Relaxed structures from a DFT study of interstitial O near the interface of SiO2 on Si0.75Ge0.25(110) strained to Si

They can include metastable forms and reference structures, such as a clean host or a free molecule. Learned potentials proposed many of the starting structures, and made any amorphous part.

A periodic cell (Ge24H6O74Si128, charge -2), relaxed in r2SCAN:
232
Lattice="10.8886 0 0 0 11.5491 0 -0.1192 0.8476 31.2664" pbc="T T T"
Si 1.485 4.101 0.531
Si 1.488 0.336 0.608
Si 7.926 2.169 0.616
Si 7.956 6.088 0.611
Si 1.452 7.913 0.62
Si 2.842 6.042 0.66
Si 2.72 9.892 0.687
Si 6.618 0.226 0.829
Si 2.89 2.218 0.764
Si 6.674 4.142 0.819
Si 6.702 8.045 0.826
Si 8.064 9.948 0.784
Si 9.485 2.201 2.439
Si 0.009 4.12 2.443
Si 9.485 6.026 2.442
Si -0.003 0.303 2.49
Ge 0.007 7.952 2.535
Si 9.528 9.926 2.599
Si 4.016 6.047 2.69
Si 3.982 9.908 2.676
Si 5.343 0.251 2.764
Si 4.037 2.184 2.774
Ge 5.397 4.125 2.795
Ge 5.388 7.995 2.779
Si 1.231 0.263 4.527
Si 8.156 2.185 4.451
Si 1.278 4.154 4.476
Si 8.198 6.038 4.478
Si 6.778 0.284 4.601
Ge 2.608 2.192 4.634
Si 6.853 4.123 4.644
Si 2.664 6.04 4.587
Si 1.292 7.937 4.574
Ge 2.641 9.895 4.621
Ge 8.178 9.898 4.585
Si 6.818 7.938 4.659
Si 10.851 0.231 6.499
Ge 9.464 2.157 6.47
Ge -0.022 4.138 6.486
Si 5.471 4.127 6.545
Si 4.08 6.028 6.488
Si 9.492 6.075 6.451
Si 10.861 7.969 6.508
Si 4.081 9.884 6.549
Si 5.46 0.242 6.552
Ge 4.073 2.192 6.583
Si 5.434 7.957 6.562
Si 9.508 9.877 6.563
Ge 8.121 6.04 8.414
Si 1.34 7.973 8.421
Ge 1.342 0.244 8.468
Si 6.793 0.247 8.485
Si 2.7 2.198 8.526
Si 8.134 2.169 8.467
Si 1.334 4.086 8.474
Si 6.775 4.077 8.483
Ge 2.722 6.026 8.46
Si 6.747 7.988 8.517
Si 2.74 9.852 8.487
Si 8.15 9.878 8.488
Si 9.502 2.157 10.397
Si 0.001 4.061 10.412
Ge 9.543 6.028 10.394
Si 4.083 6.056 10.421
Si 0.027 7.982 10.368
Si 9.517 9.863 10.402
Si -0.03 11.781 10.445
Ge 5.413 11.792 10.446
Si 4.011 2.172 10.459
Ge 5.42 4.093 10.452
Si 5.434 7.958 10.479
Si 4.042 9.84 10.461
Si 8.146 2.152 12.331
Si 1.328 7.99 12.313
Si 2.687 2.141 12.397
Si 6.782 4.045 12.411
Si 1.343 4.072 12.357
Ge 2.704 6.039 12.355
Ge 8.131 6.011 12.386
Si 6.745 7.96 12.441
Si 2.729 9.871 12.417
Ge 8.167 9.863 12.384
Si 1.344 11.766 12.375
Si 6.782 11.797 12.409
Si -0.028 7.967 14.205
Si 4.058 2.091 14.315
Ge 9.537 2.182 14.272
Si 5.419 4.004 14.332
Si 0.021 4.119 14.298
Ge 4.143 6.027 14.349
Si 9.547 6.035 14.29
Si 5.474 8.009 14.44
Si 9.457 9.812 14.396
Si 4.058 9.887 14.4
Ge 0.001 11.716 14.361
Si 5.476 11.773 14.375
Si 2.715 2.081 16.248
Si 1.462 4.048 16.164
Si 2.721 6 16.246
Ge 8.09 6.018 16.184
Ge 1.294 7.919 16.17
Ge 8.231 2.152 16.305
Si 6.746 4.056 16.256
Si 6.912 11.705 16.271
Si 6.812 8.054 16.412
Si 2.689 9.864 16.36
Si 1.264 11.742 16.408
Si 8.367 9.853 16.477
Si 9.581 5.854 17.996
Si 4.105 2.174 18.143
Si 0.198 4.083 18.096
Si -0.009 7.752 18.113
Si 5.482 11.83 18.129
Si 9.697 2.181 18.244
Si 5.403 4.129 18.208
Si 3.98 6.029 18.223
Si 5.314 7.949 18.33
Si 4.068 9.994 18.311
Si -0.062 11.59 18.459
Si 9.658 9.55 18.938
O 8.62 5.482 19.308
H 3.227 2.106 19.352
O 8.626 2.719 19.4
O 8.155 10.139 19.364
O 1.002 4.379 19.536
O 6.38 4.101 19.555
O 3.043 6.069 19.588
O 6.226 11.84 19.616
O 1.055 11.636 19.696
O 6.055 7.693 19.815
O 3.39 10.445 19.77
Si 7.964 4.119 19.881
Si 1.793 5.485 20.427
Si 7.251 10.903 20.434
O 9.905 8.826 20.515
Si 2.023 10.708 20.598
O 0.821 6.659 20.983
O 1.54 9.225 20.983
Si 0.321 8.2 21.258
Si 6.024 8.238 21.321
O 6.516 9.778 21.351
O 8.239 4.152 21.46
O 8.018 11.897 21.471
O 2.409 4.701 21.722
O 4.543 8.255 22.004
O 2.113 11.506 22.009
O 6.894 7.272 22.32
O 3.052 2.25 22.609
O 4.902 4.104 22.56
Si 3.296 3.847 22.73
H 0.035 8.221 22.705
Si 7.646 0.899 22.939
O 6.542 2.077 22.934
Si 8.697 4.658 22.893
O 9.127 6.23 22.957
Si 2.107 1.069 23.169
O 9.96 3.806 23.428
Si 6.045 3.485 23.543
Si 8.047 7.336 23.461
O 0.675 1.715 23.599
Si 4.395 8.409 23.602
O 8.357 8.931 23.648
O 8.987 1.374 23.685
O 7.349 4.417 23.789
O 6.991 11.259 23.794
O 3.162 9.359 23.997
Si 10.183 2.355 24.117
O 4.094 6.934 24.223
O 5.759 9.02 24.249
H 0.426 9.504 24.243
O 2.91 4.183 24.286
Si 7.178 9.791 24.39
O 2.675 11.884 24.513
O 0.779 10.061 24.944
O 5.318 3.323 24.999
O 7.795 6.893 25.025
Si 2.37 10.359 24.994
Si 3.892 3.872 25.543
O 10.092 2.57 25.735
Si 3.593 6.745 25.751
O 1.985 6.953 25.841
O 7.547 9.986 25.957
O 10.259 7.173 26.104
O 9.024 4.912 26.308
O 4.036 5.293 26.322
Si 8.778 6.511 26.253
H 6.608 0.76 26.496
O 3.255 2.75 26.502
O 2.857 10.127 26.531
O 4.321 7.91 26.588
Si 9.441 3.471 26.912
Si 0.776 7.081 26.898
Si 6.739 10.942 26.998
Si 4.034 9.331 27.303
O 5.295 10.305 27.25
O 8.118 2.82 27.6
O 8.105 7.072 27.61
O 1.366 1.36 27.768
O 1.004 8.364 27.841
Si 2.64 2.337 27.922
O 0.836 5.83 27.906
O 10.467 3.624 28.161
O 7.48 10.945 28.435
O 9.866 12.078 28.538
O 2.158 3.686 28.688
O 9.679 9.475 28.684
O 3.725 1.532 28.818
Si 0.766 4.506 28.802
O 7.368 4.977 28.897
O 3.81 8.912 28.858
Si 0.541 12.17 28.942
Si 7.446 3.378 28.967
Si 7.401 6.577 28.969
Si 0.356 9.226 29.022
O 5.922 2.865 29.055
O 5.892 7.167 29.056
O 1.112 10.66 29.101
Si 8.934 10.86 29.078
Si 4.739 8.005 29.837
Si 4.789 2.094 29.898
O 8.302 2.932 30.282
O 8.295 7.006 30.264
O 0.669 1.369 30.374
O 0.517 4.868 30.36
O 0.483 8.54 30.478
O 3.768 6.981 30.634
O 8.865 10.935 30.685
O 5.503 0.927 30.759
O 5.498 9.011 30.847
H 3.543 10.764 30.812
O 3.985 3.079 30.895
H 5.583 5.035 30.966

A periodic cell (Ge24H6O74Si128, charge -2), relaxed in r2SCAN:
232
Lattice="10.8886 0 0 0 11.5491 0 -0.1192 0.8476 31.2664" pbc="T T T"
Si 1.485 4.09 0.52
Si 1.477 0.324 0.604
Si 7.926 2.157 0.61
Si 7.959 6.074 0.611
Si 2.842 6.033 0.673
Si 1.451 7.901 0.654
Si 2.715 9.884 0.698
Si 6.62 0.214 0.842
Si 2.89 2.205 0.754
Si 6.675 4.131 0.824
Si 6.702 8.031 0.833
Si 8.063 9.933 0.805
Si 9.485 2.204 2.439
Si 0.013 4.122 2.443
Si 9.487 6.027 2.448
Si -0.001 0.307 2.492
Ge 0.008 7.955 2.571
Si 9.531 9.929 2.618
Si 4.018 6.045 2.703
Si 3.983 9.908 2.685
Si 5.343 0.252 2.774
Si 4.034 2.184 2.773
Ge 5.399 4.123 2.801
Ge 5.388 7.993 2.785
Si 1.235 0.276 4.526
Si 8.159 2.199 4.457
Si 1.28 4.163 4.482
Si 8.2 6.049 4.485
Si 6.779 0.297 4.612
Ge 2.613 2.205 4.64
Si 2.666 6.05 4.6
Si 1.297 7.949 4.609
Ge 2.645 9.908 4.632
Ge 8.18 9.909 4.603
Si 6.853 4.135 4.651
Si 6.819 7.949 4.665
Si 10.854 0.253 6.491
Ge 9.466 2.177 6.474
Ge -0.019 4.159 6.492
Si 4.079 6.051 6.506
Si 9.496 6.096 6.461
Si 5.461 0.267 6.561
Ge 4.077 2.219 6.59
Si 5.474 4.155 6.555
Si -0.024 7.989 6.552
Si 5.436 7.979 6.57
Si 4.082 9.907 6.564
Si 9.512 9.899 6.58
Ge 8.136 6.074 8.428
Ge 1.344 0.28 8.451
Si 6.796 0.277 8.493
Si 2.705 2.233 8.532
Si 8.133 2.202 8.47
Si 1.335 4.12 8.483
Si 6.781 4.115 8.493
Ge 2.721 6.063 8.482
Si 1.339 8.01 8.484
Si 6.756 8.016 8.525
Si 2.742 9.888 8.506
Si 8.155 9.909 8.506
Si -0.02 0.285 10.42
Si 9.497 2.201 10.399
Si -0.001 4.102 10.42
Si 4.084 6.102 10.44
Ge 9.552 6.08 10.413
Si 0.03 8.038 10.448
Si 9.519 9.918 10.43
Si 4.022 2.219 10.465
Ge 5.428 4.142 10.462
Si 5.441 8.002 10.483
Si 4.044 9.876 10.479
Ge 5.414 11.83 10.451
Si 8.144 2.208 12.335
Si 1.361 11.821 12.326
Si 2.702 2.199 12.399
Si 1.342 4.116 12.361
Si 6.791 4.111 12.421
Ge 2.702 6.085 12.378
Ge 8.139 6.074 12.4
Si 1.328 8.041 12.427
Si 6.749 8.018 12.448
Si 2.731 9.922 12.439
Ge 8.173 9.922 12.414
Si 6.779 11.854 12.413
Si 4.057 2.192 14.334
Ge 9.55 2.201 14.252
Si 0.014 4.156 14.295
Si 9.559 6.079 14.309
Ge 0.103 11.801 14.337
Si 5.428 11.846 14.344
Si 5.446 4.083 14.351
Ge 4.133 6.096 14.368
Si -0.024 8.013 14.368
Si 5.454 8.079 14.428
Si 9.523 9.922 14.391
Si 4.019 9.95 14.452
Si 2.698 2.119 16.244
Si 1.451 4.108 16.158
Ge 8.13 6.058 16.21
Ge 8.293 2.18 16.317
Si 6.808 4.076 16.265
Si 2.684 6.069 16.254
Si 8.197 9.974 16.344
Si 6.808 11.846 16.254
Ge 1.296 8.034 16.388
Si 6.801 8.058 16.386
Si 2.628 10.036 16.408
Si 1.15 11.893 16.474
Si 0.195 4.208 18.095
Si 4.04 6.007 18.145
Si 9.549 5.984 18.098
Si 4.092 2.19 18.158
Si 5.428 4.121 18.18
Si 5.433 11.811 18.159
Si 9.724 2.309 18.286
Si 5.338 7.936 18.297
Si 10.643 8.047 18.282
Si 4.054 9.945 18.335
Si 9.418 10.091 18.381
O 8.525 2.877 19.298
O 1.349 11.414 19.304
Si 10.633 11.927 19.331
H 3.222 2.193 19.372
O 8.575 5.599 19.386
O 1.121 4.36 19.477
O 6.332 11.742 19.536
O 6.312 4.225 19.581
O 3.175 6.013 19.555
O 8.257 9.94 19.581
O 6.053 7.632 19.78
Si 7.896 4.218 19.908
O 3.429 10.104 19.875
Si 1.975 5.365 20.414
Si 0.365 7.957 20.529
Si 2.012 10.592 20.532
Si 7.247 10.812 20.488
O 10.292 0.623 20.832
O 1.068 6.561 21.008
O 1.234 9.246 20.997
H 9.967 8.033 21.256
Si 6.033 8.132 21.306
O 6.433 9.695 21.349
O 8.158 4.17 21.486
O 7.805 11.846 21.575
O 2.562 4.551 21.678
O 2.139 11.443 21.903
O 4.573 8.046 22.023
O 6.99 7.196 22.259
O 3.103 2.135 22.622
O 4.977 4.001 22.645
Si 3.376 3.719 22.76
Si 8.715 4.575 22.918
O 9.189 6.134 23.018
Si 7.621 0.788 23.07
Si 2.108 0.96 23.107
O 6.551 1.986 23.166
O 9.959 3.657 23.361
Si 8.095 7.256 23.45
O 0.71 1.614 23.622
Si 4.425 8.257 23.613
Si 6.091 3.429 23.682
O 8.399 8.854 23.65
O 9.004 1.209 23.774
O 7.408 4.349 23.875
O 6.975 11.136 23.921
O 3.208 9.235 23.985
Si 10.197 2.231 24.099
H 0.332 9.773 24.113
O 5.802 8.848 24.248
O 2.936 4.085 24.295
O 4.105 6.804 24.274
Si 7.198 9.649 24.438
O 2.681 11.739 24.431
O 0.797 9.885 24.946
O 7.795 6.84 25.018
Si 2.379 10.235 24.952
O 5.348 3.345 25.134
Si 3.871 3.819 25.595
O 10.109 2.533 25.719
Si 3.569 6.683 25.794
O 1.971 6.948 25.851
O 7.554 9.802 26.018
O 10.244 7.152 26.129
O 9.044 4.875 26.314
Si 8.773 6.468 26.254
O 3.934 5.228 26.404
O 3.233 2.667 26.52
O 2.834 10.032 26.504
H 6.734 12.199 26.484
O 4.328 7.842 26.618
Si 9.453 3.423 26.895
Si 0.763 7.051 26.909
Si 6.763 10.832 27
O 5.272 10.286 27.198
Si 4.031 9.284 27.288
O 8.121 2.788 27.591
O 8.085 7.023 27.608
O 1.345 1.3 27.79
Si 2.62 2.274 27.943
O 0.838 5.774 27.887
O 0.998 8.305 27.893
O 10.464 3.571 28.163
O 7.451 10.831 28.47
O 9.836 12.013 28.543
O 2.147 3.627 28.709
O 9.665 9.409 28.724
Si 0.761 4.462 28.796
O 3.707 1.48 28.851
O 7.341 4.939 28.909
O 3.824 8.908 28.859
O 5.921 2.811 29.046
Si 7.442 3.341 28.954
Si 7.392 6.54 28.971
Si 0.509 12.119 28.957
O 5.89 7.146 29.077
Si 0.344 9.175 29.061
O 1.088 10.614 29.137
Si 8.914 10.793 29.099
Si 4.741 7.999 29.844
Si 4.788 2.058 29.904
O 8.295 2.906 30.279
O 8.294 6.97 30.265
O 0.631 1.334 30.384
O 0.516 4.849 30.354
O 0.467 8.509 30.528
O 3.763 6.984 30.647
O 8.861 10.905 30.706
O 5.501 0.901 30.779
H 3.537 10.745 30.823
O 3.997 3.06 30.901
O 5.5 9.004 30.857
H 5.578 5.032 30.977

A periodic cell (Ge24H6O74Si128, charge +1, net moment 1 μB), relaxed in r2SCAN:
232
Lattice="10.8886 0 0 0 11.5491 0 -0.1192 0.8476 31.2664" pbc="T T T"
Si 1.505 4.1 0.533
Si 1.506 0.336 0.603
Si 7.944 2.163 0.606
Si 7.972 6.083 0.616
Si 1.467 7.911 0.624
Si 2.861 6.04 0.658
Si 2.734 9.889 0.685
Si 6.633 0.222 0.827
Si 2.911 2.214 0.761
Si 6.692 4.138 0.817
Si 6.72 8.044 0.83
Si 8.085 9.946 0.783
Si 9.5 2.191 2.437
Si 0.026 4.106 2.445
Si 9.503 6.016 2.447
Si 0.016 0.292 2.491
Ge 0.023 7.941 2.544
Si 9.546 9.918 2.6
Si 4.035 6.04 2.691
Si 3.994 9.901 2.676
Si 5.357 0.238 2.766
Si 4.054 2.177 2.777
Ge 5.416 4.111 2.793
Ge 5.404 7.985 2.782
Si 8.17 2.166 4.447
Si 1.247 0.252 4.528
Si 1.292 4.139 4.474
Si 8.211 6.018 4.474
Si 6.789 0.269 4.603
Ge 2.627 2.173 4.638
Si 6.863 4.109 4.646
Si 2.681 6.02 4.584
Si 1.308 7.923 4.578
Ge 2.659 9.875 4.625
Ge 8.194 9.878 4.578
Si 6.829 7.926 4.659
Si 9.506 6.054 6.444
Si -0.024 0.203 6.499
Ge 9.475 2.136 6.464
Ge -0.007 4.106 6.482
Si 5.482 4.101 6.546
Si 4.087 6.006 6.491
Si -0.012 7.938 6.517
Si 9.52 9.855 6.55
Si 5.47 0.217 6.554
Ge 4.082 2.173 6.585
Si 5.444 7.929 6.562
Si 4.088 9.866 6.556
Ge 8.146 6.001 8.408
Si 1.346 7.949 8.441
Si 8.148 2.132 8.463
Si 2.712 2.164 8.53
Si 6.79 4.05 8.481
Si 1.338 4.058 8.473
Ge 2.728 5.991 8.461
Si 6.763 7.956 8.511
Si 2.747 9.824 8.497
Si 8.162 9.841 8.467
Ge 1.344 11.773 8.473
Si 6.804 11.768 8.485
Si 9.492 2.127 10.405
Si 0.011 4.007 10.418
Si 4.099 6.014 10.411
Ge 9.556 5.993 10.389
Si 0.035 7.948 10.389
Si 9.523 9.837 10.377
Si 4.02 2.136 10.466
Ge 5.439 4.044 10.452
Si 5.439 7.919 10.462
Si 4.048 9.812 10.466
Si -0.024 11.752 10.453
Ge 5.427 11.752 10.45
Si 8.14 2.123 12.346
Ge 2.716 5.961 12.336
Si 1.371 7.933 12.322
Ge 8.149 9.826 12.324
Si 2.727 2.072 12.424
Si 1.361 4.005 12.356
Si 6.763 4.023 12.435
Ge 8.128 5.976 12.364
Si 6.732 7.923 12.424
Si 2.744 9.832 12.431
Si 1.352 11.725 12.384
Si 6.777 11.771 12.424
Si 0.02 7.895 14.211
Ge 9.552 2.149 14.265
Si 0.033 4.082 14.286
Si 9.548 5.988 14.257
Si 9.51 9.747 14.252
Si 4.08 2.026 14.372
Si 5.394 3.962 14.365
Ge 4.067 5.988 14.366
Si 5.406 7.941 14.387
Si 4.047 9.858 14.432
Ge 0.014 11.682 14.381
Si 5.548 11.687 14.442
Ge 8.049 5.867 16.108
Si 1.431 4.074 16.18
Si 8.34 9.502 16.249
Si 2.705 2.102 16.286
Ge 8.306 2.067 16.325
Si 6.74 3.917 16.275
Si 2.654 6.039 16.298
Si 6.697 7.848 16.348
Ge 1.214 8.01 16.288
Si 7.06 11.577 16.339
Si 2.692 9.902 16.417
Si 1.258 11.772 16.446
Si 10.041 8.245 17.586
Si 9.45 5.973 17.985
Si 4.141 2.137 18.147
Si 0.175 4.241 18.116
Si 5.563 11.809 18.12
Si 5.41 4.1 18.229
Si 4 6.011 18.218
Si 9.709 2.308 18.294
Si 4.138 10 18.325
Si 5.322 7.923 18.361
Si 0.064 11.766 18.585
O 8.519 5.566 19.285
Si 9.797 9.746 19.295
H 3.329 2.007 19.39
O 8.575 2.802 19.386
O 8.254 10.264 19.412
O 1.023 4.443 19.527
O 6.334 4.136 19.604
O 3.093 6.065 19.592
O 6.259 11.876 19.616
O 1.282 11.777 19.696
O 6.067 7.713 19.834
O 3.564 10.523 19.799
Si 7.92 4.191 19.916
Si 1.834 5.52 20.438
Si 7.272 10.975 20.483
Si 2.189 10.788 20.617
O 10.065 8.948 20.717
O 0.85 6.763 20.791
O 1.671 9.274 20.816
Si 0.527 8.264 21.343
O 6.561 9.801 21.332
Si 6.041 8.268 21.351
O 8.284 4.236 21.462
O 8.028 11.972 21.504
O 2.392 4.783 21.765
O 4.561 8.315 22.025
O 2.199 11.509 22.052
O 6.923 7.306 22.329
O 3.036 2.306 22.574
O 4.898 4.156 22.571
Si 3.295 3.895 22.757
H 0.42 8.217 22.799
O 6.553 2.139 22.948
Si 8.722 4.713 22.92
Si 7.65 0.958 22.988
O 9.163 6.286 22.973
Si 2.134 1.115 23.191
O 9.973 3.838 23.434
Si 8.069 7.38 23.488
O 0.683 1.737 23.576
Si 6.048 3.546 23.56
Si 4.408 8.461 23.636
O 8.993 1.417 23.725
O 8.376 8.976 23.66
O 7.354 4.484 23.781
O 6.985 11.295 23.796
O 3.182 9.421 24.031
Si 10.207 2.387 24.133
O 4.093 6.978 24.227
O 2.908 4.201 24.31
O 5.788 9.048 24.261
Si 7.198 9.835 24.412
O 2.718 11.961 24.538
O 0.793 10.288 24.879
O 5.329 3.377 25.012
O 7.822 6.929 25.044
H 0.353 9.44 24.97
Si 2.398 10.439 25.026
Si 3.9 3.907 25.569
O 10.142 2.607 25.746
Si 3.606 6.784 25.762
O 1.997 6.997 25.852
O 7.573 10.039 25.973
O 10.287 7.216 26.121
O 9.065 4.942 26.311
O 4.04 5.333 26.334
Si 8.807 6.538 26.271
H 6.626 0.805 26.526
O 3.276 2.78 26.526
O 4.345 7.947 26.59
O 2.867 10.153 26.556
Si 9.47 3.497 26.92
Si 0.8 7.089 26.928
Si 6.754 10.984 27.02
Si 4.056 9.361 27.318
O 5.31 10.341 27.257
O 8.14 2.844 27.592
O 8.134 7.088 27.63
O 1.385 1.37 27.778
Si 2.657 2.348 27.939
O 0.864 5.835 27.921
O 1.021 8.381 27.86
O 10.482 3.639 28.181
O 7.489 10.967 28.462
O 9.881 12.092 28.545
O 2.175 3.688 28.723
O 9.691 9.488 28.695
O 3.742 1.536 28.832
Si 0.785 4.512 28.819
O 7.388 4.985 28.918
O 3.833 8.928 28.87
Si 0.556 12.181 28.947
Si 7.469 3.385 28.965
Si 7.422 6.585 28.979
Si 0.367 9.24 29.041
O 5.949 2.864 29.065
O 5.913 7.175 29.068
O 1.124 10.671 29.13
Si 8.95 10.875 29.086
Si 4.758 8.012 29.84
Si 4.814 2.093 29.901
O 8.325 2.933 30.283
O 8.314 7.014 30.28
O 0.679 1.381 30.384
O 0.528 4.879 30.378
O 0.489 8.543 30.495
O 3.784 6.986 30.639
O 8.892 10.946 30.699
O 5.518 0.92 30.766
H 3.572 10.76 30.824
O 4.019 3.077 30.915
O 5.51 9.01 30.866
H 5.592 5.035 30.973

A periodic cell (Ge24H6O74Si128, charge -1, net moment 1 μB), relaxed in r2SCAN:
232
Lattice="10.8886 0 0 0 11.5491 0 -0.1192 0.8476 31.2664" pbc="T T T"
Si 1.496 4.107 0.537
Si 1.495 0.342 0.611
Si 7.936 2.174 0.611
Si 7.966 6.092 0.615
Si 1.458 7.918 0.633
Si 2.851 6.05 0.662
Si 2.725 9.898 0.692
Si 6.628 0.231 0.828
Si 2.899 2.222 0.764
Si 6.685 4.147 0.819
Si 6.713 8.049 0.833
Si 8.074 9.953 0.789
Si 9.493 2.202 2.439
Si 0.016 4.12 2.446
Si 9.495 6.026 2.446
Si 0.006 0.306 2.492
Ge 0.013 7.954 2.549
Si 9.538 9.929 2.6
Si 4.026 6.049 2.692
Si 3.99 9.911 2.679
Si 5.35 0.253 2.762
Si 4.047 2.186 2.775
Ge 5.405 4.125 2.793
Ge 5.394 7.997 2.78
Si 1.24 0.263 4.529
Si 8.161 2.181 4.451
Si 1.285 4.149 4.478
Si 8.2 6.033 4.476
Si 6.783 0.28 4.602
Ge 2.616 2.19 4.635
Si 6.857 4.117 4.644
Si 2.669 6.035 4.585
Si 1.302 7.934 4.584
Ge 2.647 9.894 4.622
Ge 8.182 9.893 4.58
Si 6.822 7.934 4.659
Si 9.496 6.064 6.445
Si 5.459 0.231 6.549
Si 10.853 0.219 6.496
Ge 9.469 2.143 6.467
Ge -0.021 4.125 6.482
Si 5.472 4.116 6.543
Si 4.081 6.014 6.489
Si -0.025 7.954 6.516
Ge 4.076 2.182 6.583
Si 5.431 7.943 6.557
Si 4.082 9.874 6.554
Si 9.513 9.864 6.553
Ge 8.125 6.018 8.404
Si 1.338 7.953 8.437
Si 8.132 2.146 8.458
Si 2.698 2.176 8.523
Si 1.331 4.062 8.47
Si 6.781 4.055 8.478
Ge 2.715 6.003 8.456
Si 6.748 7.963 8.508
Si 2.735 9.834 8.49
Si 8.145 9.855 8.463
Ge 1.337 11.774 8.468
Si 6.795 11.775 8.48
Si 9.485 2.134 10.395
Si -0.009 4.025 10.403
Ge 5.423 4.052 10.44
Si 4.09 6.014 10.405
Ge 9.543 6.003 10.382
Si 0.018 7.962 10.379
Si 9.51 9.843 10.373
Si -0.04 11.761 10.439
Ge 5.411 11.761 10.439
Si 4.009 2.138 10.454
Si 5.422 7.926 10.457
Si 4.04 9.813 10.457
Si 8.126 2.124 12.33
Si 1.335 4.013 12.339
Ge 2.693 5.97 12.322
Si 1.353 7.935 12.314
Ge 8.138 9.827 12.326
Si 2.693 2.086 12.394
Si 6.756 4.017 12.417
Ge 8.113 5.979 12.357
Si 6.721 7.921 12.42
Si 2.726 9.836 12.413
Si 1.34 11.726 12.366
Si 6.766 11.768 12.411
Si -0.001 7.891 14.206
Si 4.052 2.024 14.328
Ge 9.535 2.135 14.255
Si 5.375 3.954 14.335
Si 0.007 4.077 14.272
Ge 4.058 5.978 14.348
Si 9.529 5.983 14.257
Si 9.493 9.738 14.262
Si 5.396 7.939 14.385
Si 4.037 9.853 14.409
Ge -0.003 11.674 14.359
Si 5.507 11.704 14.41
Ge 8.022 5.856 16.107
Si 6.711 3.903 16.248
Si 1.417 4.049 16.16
Si 2.69 2.082 16.251
Ge 8.265 2.053 16.302
Si 2.646 6.015 16.276
Si 6.702 7.861 16.342
Ge 1.215 7.983 16.272
Si 8.342 9.53 16.268
Si 7.004 11.571 16.291
Si 2.681 9.883 16.388
Si 1.244 11.75 16.419
Si 10.025 8.173 17.539
Si 9.443 5.919 17.974
Si 4.107 2.12 18.125
Si 0.156 4.186 18.09
Si 5.533 11.799 18.09
Si 5.389 4.073 18.201
Si 3.989 5.99 18.195
Si 9.687 2.257 18.26
Si 5.303 7.911 18.331
Si 4.115 9.986 18.3
Si 0.02 11.71 18.529
Si 9.771 9.686 19.232
O 8.521 5.518 19.294
H 3.274 2.005 19.359
O 8.583 2.753 19.393
O 8.229 10.202 19.418
O 1.002 4.401 19.513
O 6.325 4.086 19.577
O 3.078 6.035 19.576
O 6.247 11.851 19.59
O 1.207 11.71 19.69
O 6.048 7.698 19.817
O 3.523 10.498 19.78
Si 7.908 4.14 19.893
Si 1.814 5.484 20.405
Si 7.249 10.945 20.457
Si 2.15 10.753 20.597
O 10.059 8.916 20.679
O 0.835 6.724 20.785
O 1.672 9.233 20.861
Si 0.5 8.226 21.321
Si 6.018 8.252 21.325
O 6.526 9.79 21.332
O 8.232 4.188 21.457
O 7.999 11.944 21.49
O 2.373 4.753 21.745
O 4.541 8.288 22.014
O 2.171 11.497 22.031
O 6.897 7.291 22.317
O 3.022 2.285 22.58
O 4.88 4.136 22.563
Si 3.274 3.877 22.74
H 0.358 8.166 22.777
O 6.527 2.112 22.948
Si 8.691 4.684 22.897
O 9.134 6.256 22.95
Si 7.628 0.933 22.967
Si 2.109 1.091 23.172
O 9.948 3.819 23.419
Si 8.049 7.358 23.465
O 0.661 1.72 23.572
Si 6.027 3.524 23.55
Si 4.394 8.439 23.619
O 8.361 8.954 23.641
O 8.97 1.398 23.71
O 7.334 4.458 23.782
O 6.971 11.275 23.792
O 3.167 9.398 24.019
Si 10.182 2.37 24.119
O 4.078 6.96 24.222
O 2.889 4.194 24.294
O 5.771 9.028 24.252
Si 7.184 9.811 24.395
O 2.69 11.936 24.524
H 0.354 9.386 24.886
O 0.776 10.248 24.873
O 5.305 3.361 25.004
O 7.812 6.915 25.027
Si 2.381 10.414 25.011
Si 3.876 3.894 25.555
O 10.113 2.596 25.733
Si 3.588 6.773 25.756
O 1.98 6.993 25.846
O 7.566 10.01 25.955
O 10.272 7.214 26.111
O 9.057 4.937 26.304
O 4.015 5.318 26.326
Si 8.792 6.533 26.261
H 6.636 0.784 26.501
O 3.251 2.766 26.509
O 2.857 10.138 26.541
O 4.331 7.932 26.584
Si 9.455 3.49 26.914
Si 0.783 7.087 26.923
Si 6.753 10.964 27
O 5.302 10.332 27.225
Si 4.048 9.352 27.307
O 8.125 2.842 27.588
O 8.116 7.088 27.615
O 1.371 1.366 27.775
Si 2.644 2.343 27.933
O 0.843 5.828 27.907
O 1.009 8.374 27.858
O 10.473 3.631 28.169
O 7.483 10.949 28.441
O 9.869 12.086 28.539
O 2.165 3.69 28.703
O 9.684 9.483 28.686
O 3.735 1.537 28.818
Si 0.773 4.508 28.816
O 7.375 4.988 28.891
O 3.831 8.933 28.859
Si 0.543 12.179 28.95
O 5.93 2.873 29.05
Si 7.453 3.389 28.962
Si 7.409 6.588 28.974
Si 0.358 9.237 29.042
O 5.9 7.18 29.055
O 1.114 10.669 29.113
Si 8.939 10.868 29.083
Si 4.751 8.018 29.842
Si 4.801 2.1 29.898
O 8.31 2.941 30.275
O 8.304 7.013 30.267
O 0.67 1.38 30.379
O 0.522 4.88 30.369
O 0.481 8.549 30.495
O 3.772 6.996 30.632
O 8.873 10.94 30.689
O 5.516 0.932 30.756
H 3.549 10.765 30.817
O 3.997 3.083 30.898
O 5.511 9.02 30.853
H 5.594 5.044 30.965
